Relaxed point defects in GaSeAs (R-3m)

Each is one defect in a periodic cell, named by the atoms that it adds and removes. Nearby atoms may have rearranged, and its site needn't be the most stable one. Unless it was free, the lattice is the bulk crystal's, which may come from another functional.

One interstitial H atom (As16Ga16HSe16, charge +1), relaxed in r2SCAN+rVV10:
49
Lattice="1.851 -9.6182 0 -9.2551 -3.2061 0 0 -4.2747 -12.5544" pbc="T T T"
Ga -5.557 -13.896 -11.36
Ga -7.42 -10.695 -11.351
Ga -0.014 -10.692 -11.354
Ga -0.002 -4.281 -11.38
Ga -1.862 -13.89 -11.346
Ga -3.712 -10.686 -11.345
Ga -5.565 -7.477 -11.344
Ga -1.858 -7.487 -11.347
Se -7.411 -14.972 -10.18
Se -3.713 -14.959 -10.158
Se -5.568 -11.76 -10.166
Se -1.862 -11.754 -10.157
Se -7.42 -8.553 -10.167
Se -0.011 -8.558 -10.159
Se -3.714 -8.546 -10.158
Se -1.85 -5.34 -10.174
H 0.035 -4.357 -7.975
As -5.552 -13.921 -6.994
As -7.395 -10.724 -6.972
As -3.719 -10.705 -7.024
As 0.004 -10.711 -7.002
As -5.53 -7.51 -6.978
As -1.847 -7.506 -6.981
As -3.704 -4.309 -6.999
As 0.016 -4.318 -6.45
As -3.69 -12.826 -5.655
As -1.864 -9.664 -5.655
As -7.395 -12.865 -5.628
As -5.533 -9.649 -5.622
As -3.685 -6.433 -5.62
As -1.984 -3.152 -5.558
As 0.008 -6.625 -5.52
As -7.238 -6.345 -5.539
Se -5.538 -11.779 -2.429
Se -7.395 -8.572 -2.415
Se -3.69 -8.569 -2.415
Se 0.004 -8.579 -2.412
Se -5.544 -5.365 -2.403
Se -1.843 -5.366 -2.412
Se -3.698 -2.161 -2.398
Se 0.008 -2.171 -2.424
Ga -7.388 -12.85 -1.249
Ga -5.541 -9.644 -1.234
Ga -1.848 -9.638 -1.218
Ga -7.4 -6.435 -1.224
Ga -3.695 -6.435 -1.22
Ga 0.008 -6.436 -1.228
Ga -5.555 -3.227 -1.217
Ga -1.843 -3.228 -1.221

One interstitial H atom (As16Ga16HSe16, charge -1), loosely relaxed in r2SCAN+rVV10:
49
Lattice="1.851 -9.6182 0 -9.2551 -3.2061 0 0 -4.2747 -12.5544" pbc="T T T"
H -3.69 -12.828 -11.871
Ga -5.333 -13.786 -11.38
Ga -2.069 -13.77 -11.38
Ga -3.699 -10.923 -11.386
Ga -7.406 -10.677 -11.346
Ga 0.007 -10.685 -11.33
Ga -5.54 -7.485 -11.336
Ga -1.9 -7.447 -11.344
Ga -0.043 -4.233 -11.341
Se -7.358 -14.91 -10.216
Se -3.711 -8.606 -10.221
Se -7.435 -8.53 -10.193
Se -0.024 -8.517 -10.195
Se -1.903 -5.303 -10.212
Se -5.62 -11.719 -10.076
Se -1.795 -11.718 -10.059
Se -5.551 -5.418 -10.051
As -5.557 -13.888 -6.96
As 0.013 -10.673 -6.967
As -5.553 -7.498 -6.969
As -1.852 -7.482 -6.976
As -3.702 -4.276 -6.98
As 0 -4.279 -6.994
As -7.41 -10.684 -6.943
As -3.707 -10.682 -6.95
As -7.394 -12.824 -5.598
As -3.691 -12.829 -5.617
As -5.552 -9.614 -5.595
As -1.838 -9.612 -5.617
As -7.404 -6.419 -5.632
As -3.697 -6.41 -5.63
As -0.009 -6.399 -5.618
As -1.839 -3.206 -5.641
Se -3.694 -8.563 -2.473
Se -5.544 -11.78 -2.436
Se -7.416 -8.569 -2.405
Se 0.022 -8.559 -2.429
Se -1.836 -5.351 -2.433
Se -5.553 -5.344 -2.416
Se -3.692 -2.159 -2.441
Se 0.008 -2.156 -2.392
Ga -7.392 -12.829 -1.212
Ga -5.533 -9.634 -1.243
Ga -1.846 -9.632 -1.244
Ga -7.386 -6.431 -1.218
Ga -3.693 -6.432 -1.247
Ga -0.018 -6.435 -1.21
Ga -5.543 -3.2 -1.219
Ga -1.858 -3.224 -1.214

One interstitial H atom (As16Ga16HSe16, atomic moments summing to 0.5 μB), relaxed in r2SCAN+rVV10:
49
Lattice="1.851 -9.6182 0 -9.2551 -3.2061 0 0 -4.2747 -12.5544" pbc="T T T"
Ga -5.563 -13.909 -11.358
Ga -7.418 -10.7 -11.353
Ga -0.012 -10.703 -11.355
Ga 0.001 -4.3 -11.36
Ga -1.869 -13.9 -11.329
Ga -3.705 -10.697 -11.343
Ga -5.574 -7.489 -11.331
Ga -1.851 -7.492 -11.349
Se -7.415 -14.985 -10.173
Se -3.724 -14.97 -10.151
Se -5.565 -11.77 -10.172
Se -1.859 -11.76 -10.15
Se -3.708 -8.554 -10.163
Se -0.006 -8.568 -10.166
Se -1.854 -5.352 -10.16
Se -7.419 -8.573 -10.147
H 0.107 -4.386 -7.731
As -3.725 -10.683 -7.063
As -0.061 -10.667 -7.065
As -3.787 -4.274 -7.089
As -5.571 -13.943 -7.015
As -7.406 -10.733 -6.999
As -5.503 -7.498 -7.036
As -1.789 -7.463 -7
As 0.026 -4.287 -6.2
As -7.426 -12.883 -5.691
As -3.725 -12.817 -5.728
As -5.529 -9.636 -5.686
As -1.873 -9.624 -5.715
As -3.678 -6.397 -5.713
As -2.202 -3.059 -5.624
As 0.06 -6.734 -5.488
As -7.052 -6.307 -5.53
Se -5.54 -11.787 -2.424
Se -7.39 -8.574 -2.415
Se -3.688 -8.571 -2.413
Se 0.006 -8.597 -2.384
Se -5.529 -5.357 -2.384
Se -1.836 -5.369 -2.42
Se -3.704 -2.157 -2.373
Se 0.015 -2.176 -2.434
Ga -7.383 -12.865 -1.232
Ga -5.538 -9.65 -1.234
Ga -1.854 -9.638 -1.194
Ga -7.391 -6.435 -1.227
Ga -3.683 -6.436 -1.216
Ga 0.012 -6.441 -1.228
Ga -5.557 -3.225 -1.196
Ga -1.837 -3.23 -1.225
